Relaxed structures from a DFT study of Co at the Σ5 (001) twist grain boundary in fcc Rh

They can include metastable forms and reference structures, such as a clean host or a free molecule. Learned potentials proposed many of the starting structures, and made any amorphous part.

A bicrystal and its third vector (CoRh149, net moment 3.9 μB), relaxed in r2SCAN:
150
Lattice="6.0093 6.0093 0.0006 -6.0093 6.0093 0.0001 -1.7937 2.9919 28.9888" pbc="T T T"
Rh 1.2 3.609 0.052
Rh 1.2 9.619 0.051
Rh -1.803 6.613 1.848
Rh 4.206 6.613 1.847
Rh 0.625 1.819 2.096
Rh -0.585 4.187 2.096
Rh -4.229 5.394 2.094
Rh 1.781 5.393 2.094
Rh 0.625 7.829 2.096
Rh -3.018 9.036 2.097
Rh 2.991 9.037 2.096
Rh -0.585 10.196 2.096
Rh -1.205 2.392 3.913
Rh -2.399 4.822 3.915
Rh 3.611 4.823 3.916
Rh -0.012 6.013 3.916
Rh -3.594 7.208 3.915
Rh 2.415 7.208 3.915
Rh -1.205 8.402 3.913
Rh -0.012 12.023 3.916
Rh 1.205 3.607 3.953
Rh 1.205 9.616 3.953
Rh 0.601 1.795 5.826
Rh -0.608 4.21 5.826
Rh -4.204 5.418 5.829
Rh 1.806 5.418 5.83
Rh -1.802 6.61 5.827
Rh 4.207 6.61 5.827
Rh 0.601 7.804 5.826
Rh -2.996 9.013 5.826
Rh 3.013 9.013 5.826
Rh -0.608 10.219 5.826
Rh -1.194 2.404 7.724
Rh 1.196 3.607 7.732
Rh -2.41 4.801 7.727
Rh 0.001 6.01 7.728
Rh -3.597 7.219 7.729
Rh 2.412 7.219 7.728
Rh -1.194 8.413 7.724
Rh 1.196 9.616 7.732
Rh -2.41 10.811 7.728
Rh 0.001 12.019 7.728
Rh -0.599 4.217 9.631
Rh -4.205 5.41 9.627
Rh 1.804 5.41 9.632
Rh -1.803 6.604 9.625
Rh 4.205 6.602 9.626
Rh -5.4 7.811 9.63
Rh 0.61 7.81 9.631
Rh -3.012 9.017 9.631
Rh 2.999 9.016 9.63
Rh -0.6 10.224 9.631
Rh -1.203 2.404 11.506
Rh 1.205 3.62 11.545
Rh -2.412 4.813 11.538
Rh 0.016 6.009 11.542
Rh -3.608 7.199 11.537
Rh 2.402 7.196 11.542
Rh -1.203 8.413 11.506
Rh 1.207 9.626 11.54
Rh -2.415 10.82 11.543
Rh 0.012 12.017 11.537
Rh -0.627 4.194 13.37
Rh -1.78 6.629 13.354
Rh 4.234 6.625 13.372
Rh -5.423 7.832 13.353
Rh 0.589 7.837 13.37
Rh -2.99 8.99 13.369
Rh 3.022 8.995 13.352
Rh -0.621 10.199 13.353
Rh -4.205 5.408 13.594
Rh 1.805 5.407 13.604
Rh -1.198 2.401 15.402
Rh -1.198 8.41 15.403
Rh -2.41 5.984 15.64
Rh -4.783 7.195 15.638
Rh 2.389 9.623 15.643
Rh 0.019 10.831 15.64
Rh 0.05 4.825 15.666
Rh 1.229 7.163 15.665
Rh -3.624 9.655 15.669
Rh -2.442 11.99 15.667
Rh -1.787 4.2 17.456
Rh -4.202 5.404 17.493
Co 1.808 5.404 17.525
Rh -0.59 6.614 17.456
Rh -2.998 7.818 17.456
Rh 3.019 7.801 17.457
Rh -5.411 9.014 17.456
Rh 0.605 8.997 17.457
Rh -1.804 10.202 17.456
Rh -0.607 12.616 17.456
Rh 0.007 4.805 19.348
Rh 1.21 7.202 19.348
Rh -3.604 9.613 19.345
Rh -2.401 12.011 19.348
Rh -1.195 2.399 19.365
Rh -2.388 6.012 19.367
Rh -4.808 7.214 19.367
Rh -1.195 8.408 19.365
Rh 2.415 9.601 19.365
Rh -0.005 10.805 19.367
Rh -1.801 4.201 21.258
Rh -4.202 5.404 21.264
Rh 1.808 5.404 21.258
Rh -0.587 6.605 21.263
Rh -2.998 7.801 21.258
Rh 3.011 7.797 21.258
Rh -5.404 9.017 21.259
Rh 0.605 9.013 21.259
Rh -1.805 10.21 21.258
Rh -0.591 12.615 21.263
Rh 0.012 4.804 23.161
Rh -2.399 6.002 23.158
Rh -4.807 7.212 23.159
Rh 1.208 7.214 23.161
Rh -7.212 8.408 23.16
Rh -1.203 8.408 23.16
Rh -3.6 9.608 23.157
Rh 2.415 9.61 23.155
Rh 0.013 10.808 23.16
Rh -2.397 12.006 23.16
Rh -1.787 4.205 25.058
Rh -4.202 5.411 25.06
Rh -0.597 6.606 25.058
Rh -2.999 7.8 25.059
Rh 3.013 7.8 25.059
Rh -5.412 9.006 25.059
Rh 0.6 9.006 25.059
Rh -1.787 10.212 25.059
Rh -4.202 11.42 25.062
Rh -0.597 12.612 25.059
Rh -3.6 9.608 26.935
Rh 2.411 9.609 26.935
Rh 0.002 4.816 26.972
Rh -2.386 6.009 26.972
Rh -4.814 7.202 26.972
Rh 1.197 7.203 26.972
Rh -7.201 8.395 26.975
Rh -1.192 8.395 26.975
Rh 0.003 10.823 26.972
Rh -2.385 12.017 26.972
Rh -1.812 4.179 28.791
Rh -4.178 5.387 28.788
Rh -3.02 7.821 28.793
Rh 2.989 7.821 28.793
Rh -5.388 9.031 28.791
Rh 0.622 9.031 28.791
Rh -1.813 10.189 28.792
Rh -4.178 11.397 28.789

A bicrystal and its third vector (CoRh74, net moment 3.8 μB), relaxed in r2SCAN:
75
Lattice="6.0093 0 0.0001 0 6.0093 0.0008 -1.7945 2.9943 28.9648" pbc="T T T"
Rh 1.203 3.609 0.048
Rh 4.204 0.606 1.845
Rh 0.624 1.822 2.093
Rh 2.991 3.03 2.094
Rh 5.424 4.19 2.094
Rh 1.781 5.396 2.092
Rh 2.415 1.201 3.912
Rh 4.805 2.395 3.911
Rh 3.611 4.825 3.913
Rh -0.012 6.016 3.913
Rh 1.205 3.609 3.95
Rh 4.208 0.603 5.824
Rh 0.602 1.797 5.824
Rh 3.013 3.006 5.824
Rh 5.402 4.212 5.824
Rh 1.806 5.42 5.827
Rh 2.412 1.212 7.726
Rh 4.816 2.407 7.722
Rh 1.196 3.61 7.729
Rh 3.6 4.804 7.725
Rh 0.001 6.013 7.726
Rh 0.61 1.805 9.628
Rh 2.999 3.01 9.628
Rh 5.41 4.218 9.629
Rh 1.804 5.413 9.627
Rh 4.206 6.606 9.624
Rh 4.807 2.407 11.507
Rh 1.206 3.622 11.54
Rh 3.596 4.814 11.537
Rh 0.014 6.011 11.537
Rh 2.402 7.201 11.537
Rh 0.588 1.829 13.361
Rh 3.021 2.985 13.36
Rh -0.624 4.195 13.361
Rh 4.232 6.63 13.363
Rh 1.804 5.412 13.587
Rh 4.81 2.405 15.397
Rh 2.388 3.648 15.654
Rh 0.047 4.826 15.652
Rh 3.568 5.988 15.652
Rh 1.226 7.169 15.65
Rh 3.006 1.804 17.438
Rh 0.61 3 17.439
Rh 4.213 4.209 17.438
Rh -0.599 6.605 17.438
Co 1.807 5.407 17.505
Rh -1.195 2.403 19.342
Rh 2.411 3.607 19.326
Rh 0.006 4.804 19.329
Rh 3.609 6.011 19.329
Rh 1.205 7.207 19.329
Rh 0.605 3.009 21.233
Rh 4.207 4.205 21.231
Rh 1.807 5.408 21.234
Rh -0.59 6.609 21.236
Rh 3.012 7.804 21.231
Rh -1.203 2.403 23.136
Rh 2.414 3.605 23.128
Rh 0.014 4.803 23.132
Rh 3.61 6.005 23.131
Rh 1.204 7.216 23.132
Rh 0.599 3.001 25.032
Rh 4.222 4.208 25.032
Rh 1.807 5.415 25.034
Rh -0.597 6.608 25.031
Rh 3.011 7.804 25.032
Rh 2.409 3.603 26.908
Rh 0.002 4.82 26.944
Rh 3.624 6.012 26.945
Rh 1.197 7.206 26.944
Rh -1.192 8.399 26.95
Rh 0.622 3.026 28.763
Rh 4.197 4.184 28.764
Rh 1.831 5.391 28.762
Rh 2.989 7.825 28.766
